Relaxed structures: amorphous Al69Si23Ca8 oxide

A learned potential made each cell by melting and quenching, and DFT then relaxed it at 0 K.

A cell of the glass, with its volume free (Al26Ca3O60Si9), relaxed in r2SCAN+rVV10:
98
Lattice="10.4506 0 0 0 10.4506 0 0 0 10.4506" pbc="T T T"
O 9.508 2.426 0.317
O 1.292 0.812 0.745
O 3.503 1.926 0.711
Al 9.381 4.18 0.696
Al 5.146 2.672 0.754
O 5.735 9.074 1.01
Al 10.067 0.715 1.16
Al 9.669 7.814 1.207
O 1.885 4.259 1.283
O 6.275 1.588 1.378
Ca 3.544 9.93 1.387
O 7.997 7.559 1.613
Al 2.778 2.993 2.024
O 10.025 9.426 2.018
O 4.449 3.734 2.071
O 0.341 6.813 2.111
Si 6.716 8.357 2.062
O 9.7 4.384 2.428
O 3.132 8.013 2.502
Al 6.256 0.685 2.809
O 9.387 1.277 2.802
O 6.643 4.97 2.941
O 7.321 9.699 2.87
O 5.819 7.549 3.124
Si 10.327 5.698 3.213
O 4.7 0.098 3.325
Si 5.173 4.518 3.303
Al 8.97 10.062 3.289
Si 4.247 7.385 3.438
O 2.152 2.559 3.556
O 4.137 5.753 3.73
Ca 1.184 8.378 3.793
O 9.107 6.43 4.001
O 7.107 1.583 4.117
Al 8.813 2.363 4.165
Al 7.755 5.405 4.206
O 1.028 5.547 4.393
O 2.086 10.368 4.399
O 5.019 3.483 4.534
Al 1.419 1.499 4.78
Al 3.799 10.139 4.803
O 8.274 3.858 4.885
O 4.028 8.231 4.86
O 9.342 9.795 4.93
Ca 2.855 4.097 5.094
Al 5.844 2.09 5.268
O 10.233 2.172 5.258
O 4.483 1.041 5.777
O 7.028 5.745 5.792
O 1.055 7.891 5.92
O 7.518 8.189 5.895
Al 1.054 6.107 6.186
Si 8.373 9.512 6.199
O 2.04 2.017 6.337
Al 3.907 7.611 6.539
O 7.362 0.229 6.616
Al 7.639 4.189 6.648
O 2.954 6.121 6.619
O 6.571 2.773 6.657
O 1.314 4.378 6.821
Al 0.158 2.983 6.943
Si 6.954 7 6.868
O 3.46 9.263 7.011
Al 3.564 1.695 7.242
O 5.442 7.364 7.288
O 3.957 3.508 7.431
O 9.209 4.195 7.482
Al 0.401 8.208 7.527
O 9.353 9.22 7.525
O 0.095 6.491 7.68
Al 2.764 4.749 7.872
O 6.54 4.747 8.007
O 7.969 6.856 8.123
Al 6.615 0.576 8.168
O 10.241 1.811 8.229
Al 5.628 3.215 8.18
O 5.098 1.441 8.321
Si 2.872 9.558 8.492
O 2.678 0.75 8.582
Al 9.312 5.695 8.718
O 1.453 8.892 8.699
O 7.589 1.826 8.933
O 6.863 9.413 9
Al 8.613 9.001 9.18
Si 9.111 1.637 9.345
O 1.913 3.278 9.298
O 2.633 5.643 9.371
O 3.955 9.132 9.612
Al 6.499 5.28 9.686
Al 5.56 8.395 9.81
O 5.509 3.755 9.937
O 9.591 7.8 9.938
Al 2.139 1.689 9.967
O 9.206 0.104 10.056
O 0.094 5.022 10.051
O 5.766 6.742 10.124
Si 1.68 4.657 10.198
O 8.175 4.999 10.17

A cell of the glass, with its volume free (Al28Ca3O63Si9), relaxed in r2SCAN+rVV10:
103
Lattice="10.6913 0 0 0 10.6913 0 0 0 10.6913" pbc="T T T"
Al 5.845 5.084 0.093
Al 10.027 7.375 0.114
Ca 2.619 8.056 0.222
O 6.501 9.295 0.544
O 8.36 1.334 0.7
O 3.24 1.81 0.65
Al 6.826 0.468 0.79
O 10.343 10.355 0.907
O 6.295 6.466 1.031
O 6.098 2.122 1.062
Al 8.155 3.074 1.08
O 4.467 4.382 1.056
O 0.452 6.747 1.315
Al 7.274 7.898 1.33
O 8.93 8.119 1.284
Al 4.503 2.69 1.392
Al 2.3 0.458 1.542
O 9.874 3.121 1.542
Al 2.886 5.303 1.498
Al 9.943 1.234 1.577
O 0.993 1.527 2.012
O 2.208 9.369 2.021
O 3.73 6.639 2.224
O 1.472 4.562 2.337
O 6.321 0.218 2.558
Al 0.033 5.7 2.616
Al 5.422 6.58 2.646
Ca 10.61 8.669 2.608
Al 0.697 3.026 2.808
O 7.564 3.262 2.819
O 6.452 8.046 2.902
O 8.981 5.516 2.96
Al 6.307 1.942 3.135
O 3.184 0.597 3.234
O 4.686 2.676 3.158
O 9.274 0.936 3.263
O 6.297 5.442 3.629
Al 5.887 9.538 3.551
Si 7.742 4.751 3.679
Al 2.556 9.709 3.774
O 0.603 6.724 3.969
O 0.768 10.279 3.999
O 4.29 9.007 4.063
Al 3.458 2.004 4.238
O 10.26 3.158 4.178
O 1.981 2.868 4.394
Si 9.986 0.019 4.489
Al 8.645 2.367 4.561
O 9.064 9.369 4.586
O 6.904 1.705 4.789
O 8.144 4.123 5.124
O 6.395 9.884 5.197
O 2.854 6.127 5.323
Si 1.231 6.304 5.395
Al 0.705 3.249 5.533
O 2.462 8.982 5.511
O 9.541 1.148 5.632
O 4.218 1.622 5.75
Al 4.266 8.676 5.823
O 0.562 4.943 5.927
Al 7.899 9.23 5.902
Al 5.789 0.762 5.98
O 7.702 7.586 6.358
Ca 9.1 5.732 6.527
O 4.893 7.024 6.549
O 0.706 7.388 6.512
O 0.143 9.956 6.495
O 4.368 4.192 6.59
Si 3.816 5.692 6.574
Si 1.311 8.9 6.714
O 4.695 9.95 6.965
O 0.466 2.466 7.077
O 8.055 10.456 7.222
Al 9.808 0.438 7.328
Al 4.283 2.558 7.409
O 6.009 1.792 7.484
Al 6.532 6.993 7.534
O 7.288 5.484 7.935
O 2.889 5.878 7.909
O 2.213 9.097 8.027
Al 7.405 1.076 8.268
O 3.3 1.225 8.307
O 8.968 1.921 8.277
Al 3.541 10.188 8.295
Si 10.38 2.864 8.464
O 9.719 4.329 8.473
O 6.451 8.217 8.768
O 10.341 10.67 8.911
O 3.39 3.464 9.028
Si 3.415 5.097 9.242
Al 8.347 5.096 9.255
O 4.974 5.554 9.375
O 6.583 0.245 9.598
O 0.741 2.546 9.635
Al 2.404 1.93 9.707
Si 5.938 9.38 9.685
O 4.323 9.489 9.741
O 8.986 6.557 9.783
O 0.52 8.479 10.104
Si 0.375 10.096 10.173
O 1.877 0.098 10.379
O 2.546 5.669 10.491
O 7.436 4.216 10.572

A cell of the glass, with its volume free (Al26Ca3O60Si9), relaxed in r2SCAN+rVV10:
98
Lattice="10.5233 0 0 0 10.5233 0 0 0 10.5233" pbc="T T T"
Al 3.59 1.091 0.039
Al 0.92 2.094 0.078
O 8.262 4.694 0.303
O 9.503 7.368 0.44
Al 9.853 5.47 0.509
O 6.434 6.616 0.512
O 7.246 1.038 0.587
O 0.731 4.236 0.558
O 1.821 8.201 0.645
O 2.627 2.746 0.74
Si 8.805 0.516 0.802
Si 6.734 5.026 0.819
O 9.941 1.675 0.899
O 4.719 1.364 1.325
O 3.598 4.924 1.561
Al 2.033 4.049 1.773
Si 6.182 1.054 1.85
Al 9.538 7.51 2.139
O 4.574 7.608 2.233
Si 1.821 8.116 2.242
O 6.38 4.688 2.297
O 10.04 5.799 2.263
O 8.71 10.29 2.257
Si 3.877 6.221 2.621
O 6.016 10.044 2.556
O 2.266 6.624 2.762
O 6.859 2.053 2.933
O 0.349 8.388 2.868
O 2.751 9.307 2.873
O 8.251 7.74 3.211
Al 7.51 9.298 3.245
O 1.209 3.659 3.288
Al 4.672 9.023 3.345
Al 6.255 3.607 3.642
Al 10.396 4.832 3.637
Ca 8.937 1.54 3.944
O 4.474 5.759 4.037
O 1.973 1.352 4.11
O 9.102 3.825 4.059
Al 2.27 10.197 4.352
O 4.907 3.121 4.545
O 5.933 8.316 4.487
Si 1.663 2.794 4.749
O 3.997 10.049 4.733
O 6.837 4.969 4.836
O 8.027 9.968 4.798
O 0.467 5.803 4.932
Ca 9.821 8.271 4.985
Al 6.024 6.571 5.095
O 2.56 3.931 5.421
Al 4.267 4.448 5.434
Al 8.178 4.084 5.518
O 1.336 9.286 5.551
O 7.748 2.376 5.663
O 0.387 2.469 5.742
Al 6.978 9.168 5.998
O 7.536 7.452 6.115
O 4.88 6.059 6.362
Al 4.118 10.272 6.423
Si 0.944 5.88 6.464
O 8.701 4.936 6.944
O 0.088 7.229 6.877
O 3.86 1.348 6.961
O 2.382 6.538 7.002
O 5.573 9.527 7.029
Al 7.742 1.481 7.147
Al 1.673 8.356 7.08
O 4.43 3.956 7.332
O 7.917 10.253 7.341
Al 0.059 2.89 7.424
O 0.793 4.561 7.391
Al 8.32 6.583 7.421
O 3.234 9.12 7.451
Si 4.674 2.417 7.82
Al 3.907 5.758 7.825
O 6.27 2.096 7.937
O 9.043 2.304 7.992
O 7.02 6.097 8.544
O 8.866 7.922 8.46
Al 4.711 8.951 8.545
Ca 7.545 3.848 8.799
O 1.072 8.711 8.773
O 4.641 7.122 8.905
Al 8.041 9.403 8.867
O 0.948 2.788 8.977
Al 1.277 4.575 9.204
O 3.019 4.949 9.295
O 6.444 8.698 9.348
O 4.105 2.346 9.372
O 0.112 5.899 9.425
Al 10.315 7.647 9.416
Si 6.196 7.067 9.519
O 3.898 9.905 9.832
Al 2.146 9.433 9.985
O 9.079 10.068 10.069
O 5.721 4.228 10.313
Al 3.981 3.888 10.428
O 1.836 0.559 10.484

A cell of the glass, with its volume free (Al26Ca3O60Si9), relaxed in r2SCAN+rVV10:
98
Lattice="10.5694 0 0 0 10.5694 0 0 0 10.5694" pbc="T T T"
O 1.745 4.095 0.267
Si 5.314 7.146 0.547
O 9.582 8.028 0.844
O 7.612 10.117 0.783
O 2.303 10.052 1.048
Ca 5.335 10.357 0.984
Al 8.134 1.188 1.151
O 7.08 4.225 1.335
O 4.23 6.427 1.412
Al 8.098 8.681 1.535
O 6.459 1.686 1.566
O 6.529 7.681 1.587
Al 8.421 5.259 1.659
Al 0.252 6.94 1.654
O 4.588 3.405 1.9
Al 1.285 4.67 1.873
O 10.151 5.096 1.899
O 1.887 6.32 2.045
O 2.282 1.795 2.136
Si 6.206 3.167 2.143
Si 2.226 0.226 2.495
O 9.023 1.273 2.657
Al 3.339 2.832 3.004
Al 3.483 6.644 3.01
O 7.942 6.289 3.056
O 8.572 9.109 3.199
O 3.647 10.512 3.242
O 10.497 7.458 3.307
O 2.017 4.022 3.354
Al 6.191 6.942 3.463
O 4.684 8.015 3.451
Al 9.625 10.497 3.533
O 0.937 10.543 3.555
O 6.656 3.329 3.701
O 5.038 5.596 3.843
Al 8.808 7.539 4.096
Al 4.415 9.47 4.403
O 4.114 2.845 4.543
O 2.511 6.892 4.471
Ca 8.623 2.629 4.669
Al 5.397 4.087 4.671
Si 1.164 3.993 4.821
O 0.16 5.211 4.842
Al 0.713 6.905 4.827
O 0.431 2.571 4.889
O 7.084 7.622 4.905
O 5.95 9.932 5.034
O 9.579 0.49 5.213
Al 0.857 0.874 5.347
O 9.714 7.633 5.574
O 2.533 1.322 5.899
O 3.445 9.112 5.863
O 2.253 4.186 5.996
Si 6.677 8.84 5.985
Al 3.027 7.404 6.105
O 5.555 3.66 6.334
Al 3.924 2.461 6.35
O 7.367 1.635 6.526
O 8.59 3.803 6.575
O 1.349 7.319 6.568
O 0.988 10.175 6.63
Al 8.574 0.454 6.737
O 7.984 9.393 6.771
O 3.837 6.091 6.911
Al 2.861 10.432 6.93
Al 10.353 7.79 7.171
O 5.715 8.278 7.169
O 4.413 0.953 7.331
Al 6.962 3.178 7.3
Si 2.93 4.843 7.335
Al 9.164 4.784 7.826
O 3.554 3.463 7.911
O 9.706 0.94 8.019
O 9.666 6.419 8.093
O 7.443 4.848 8.418
Al 0.545 10.335 8.363
O 1.946 5.358 8.503
O 2.425 10.01 8.624
Si 5.234 1.156 8.735
O 10.301 8.759 8.682
O 6.015 2.572 8.789
Al 6.17 8.75 8.774
O 10.362 3.924 8.965
O 6.156 10.465 9.067
O 7.533 7.627 9.193
Al 10.062 2.087 9.363
Si 7.252 6.014 9.495
O 0.94 1.117 9.672
Si 0.954 4.946 9.683
Al 9.591 7.377 9.705
O 4.093 1.227 10.003
Al 2.488 0.395 10.106
Ca 4.372 3.767 10.096
O 5.749 5.905 10.088
O 5.038 8.412 10.159
O 0.453 6.359 10.338
O 8.869 2.158 10.534
O 8.471 5.9 10.558

A cell of the glass, with its volume free (Al28Ca3O63Si9), relaxed in r2SCAN+rVV10:
103
Lattice="10.5253 0 0 0 10.5253 0 0 0 10.5253" pbc="T T T"
O 0.88 1.96 0.027
Al 5.648 5.929 0.112
Al 0.605 8.469 0.077
Si 1.855 0.644 0.34
Al 9.659 2.134 0.333
Ca 3.191 4.09 0.6
O 9.086 0.535 0.777
O 6.096 4.43 0.905
O 4.047 6.232 0.874
Ca 10.515 5.296 0.961
O 1.222 9.893 1.025
Ca 5.703 10.451 0.968
O 9.462 8.399 1.098
O 3.149 1.15 1.161
O 7.162 6.678 1.168
Si 5.783 2.929 1.264
O 9.427 3.382 1.503
O 1.186 7.385 1.571
O 6.963 2.099 1.927
Al 2.803 6.666 2.041
Al 8.97 9.868 2.046
O 1.922 5.046 2.21
O 4.479 2.913 2.295
O 4.742 8.87 2.267
O 7.333 9.562 2.477
Si 7.67 6.125 2.614
Si 3.36 1.741 2.69
Al 8.234 3.028 2.716
O 9.259 6.355 2.699
Al 10.398 7.742 2.759
O 2.02 2.5 3.074
O 7.48 4.595 3.204
Al 6.177 8.509 3.197
O 10.099 9.428 3.387
O 3.89 0.542 3.564
Al 1.4 4.02 3.567
O 3.175 7.387 3.616
O 6.765 6.921 3.696
Al 3.717 9.308 3.681
O 8.551 1.859 3.974
O 10.392 4.227 4.348
O 0.398 7.051 4.411
O 4.975 5.114 4.492
O 2.119 9.316 4.643
O 5.422 9.19 4.707
Al 0.522 10.075 4.792
O 2.384 4.706 4.9
Al 6.675 5.076 4.869
Al 2.012 7.562 4.918
O 0.492 1.212 5.051
Al 9.924 5.708 5.136
Si 7.829 2.084 5.349
Si 3.918 4.284 5.302
O 4.143 2.722 5.441
O 6.746 3.286 5.387
O 7.971 9.204 5.508
O 8.222 5.72 5.557
O 6.633 0.889 5.763
Si 6.46 9.71 5.849
Al 5.422 2.108 6.437
Al 0.212 2.202 6.377
O 2.246 6.879 6.507
O 10.515 9.388 6.467
O 8.874 2.423 6.585
Al 1.767 5.108 6.595
O 6.095 5.793 6.832
O 3.707 4.834 6.917
O 0.062 5.693 6.862
Si 8.925 9.117 6.874
O 1.288 3.466 7.016
Al 7.758 6.145 7.24
O 5.91 9.23 7.257
O 8.578 7.661 7.508
O 2.609 9.427 7.48
O 4.464 1.31 7.732
O 8.428 10.37 7.745
Si 4.809 5.699 7.828
O 0.6 1.358 7.892
O 6.282 2.878 7.861
Al 2.613 7.743 8.022
Al 8.018 3.031 8.123
Al 1.007 10.171 8.07
O 8.42 4.763 8.184
O 4.242 7.139 8.241
Al 3.793 10.396 8.445
Al 10.04 5.488 8.576
Al 1.367 2.817 8.763
Al 4.762 2.769 8.909
Al 6.076 8.638 8.901
O 3.039 3.062 9.189
O 5.005 4.803 9.175
O 10.359 9.601 9.303
O 2.341 0.283 9.372
O 8.694 1.996 9.372
O 0.483 4.285 9.425
O 6.591 6.985 9.397
O 1.551 7.589 9.357
Al 8.787 10.515 9.478
O 4.803 9.586 9.605
O 9.501 6.559 9.874
O 7.51 9.248 9.933
O 5.347 2.125 10.444
Al 8.17 7.59 10.442

A cell of the glass, with its volume free (Al26Ca3O60Si9), relaxed in r2SCAN+rVV10:
98
Lattice="10.3468 0 0 0 10.3468 0 0 0 10.3468" pbc="T T T"
O 0.267 0.978 0.023
O 3.43 1.29 0.205
O 9.78 8.709 0.307
O 7.159 4.149 0.353
Al 4.177 9.944 0.528
O 0.826 3.855 0.735
Al 6.181 8.177 0.722
O 9.442 5.898 0.781
O 2.306 9.51 0.78
Al 2.418 4.57 0.918
O 4.384 8.196 1.024
Al 7.6 5.765 1.099
Al 2.684 7.673 1.16
O 7.039 1.437 1.333
O 7.4 9.163 1.608
Al 7.645 3.055 1.813
O 2.674 5.98 1.85
Al 3.332 1.677 1.921
Al 9.862 4.515 1.926
O 3.078 3.437 2.098
O 6.372 6.737 2.062
O 4.637 0.512 2.225
O 9.415 2.7 2.201
O 1.776 1.107 2.518
O 8.113 4.729 2.49
O 1.49 7.913 2.519
Si 8.662 9.386 2.536
Al 1.526 9.677 2.485
O 10.078 10.207 2.5
Al 6.249 0.908 2.968
Al 0.161 1.662 3.174
O 0.228 5.398 3.332
O 9.021 8.022 3.345
O 6.657 2.693 3.356
Al 1.75 6.358 3.39
Si 5.847 6.694 3.61
O 7.86 0.099 3.681
Si 2.563 3.461 3.734
O 4.388 7.315 3.756
O 2.784 9.568 3.957
O 3.595 2.294 4.105
O 1.058 3 4.053
O 5.939 5.159 4.166
O 2.684 4.961 4.294
Si 6.82 3.845 4.513
Al 3.634 0.632 4.581
O 6.804 7.6 4.587
O 5.43 0.583 4.668
Al 9.687 5.051 4.84
Si 8.378 7.796 4.822
Al 3.348 8.131 4.844
O 10.043 1.061 4.863
O 8.312 4.015 5.055
O 1.909 7.104 5.121
Si 8.644 0.342 5.174
O 9.171 6.615 5.55
O 8.855 9.126 5.7
O 5.877 3.225 5.778
Al 6.051 1.43 6.114
Al 2.352 5.432 6.095
O 2.749 0.563 6.178
O 7.734 1.155 6.17
O 0.392 4.74 6.239
O 4.222 6.055 6.257
O 4.076 8.704 6.438
Ca 1.123 2.4 6.568
O 3.067 3.798 6.641
Al 4.739 4.4 6.599
Ca 0.445 8.046 6.88
Si 3.746 10.161 7.229
O 4.985 0.842 7.338
Al 4.922 7.291 7.319
O 6.614 7.478 7.398
O 1.841 6.24 7.638
Al 9.7 4.947 7.757
O 7.93 4.941 8.07
O 5.359 4.394 8.205
O 10.063 3.462 8.514
Al 7.671 6.675 8.451
O 9.577 6.741 8.463
O 0.564 9.688 8.536
O 1.842 1.946 8.709
O 3.237 9.828 8.699
Ca 4.02 2.64 8.786
O 4.072 7.074 8.827
O 6.45 2.151 9.044
Al 6.828 3.832 8.971
Si 2.729 6.236 8.978
O 8.343 0.125 9.267
Al 1.93 0.332 9.567
O 2.985 4.757 9.643
Al 0.572 2.655 9.743
Si 9.79 10.03 9.691
Al 6.908 0.773 10.001
O 1.688 7.018 10.055
O 7.15 6.962 10.108
Al 10.211 7.109 10.146
O 5.768 9.773 10.111
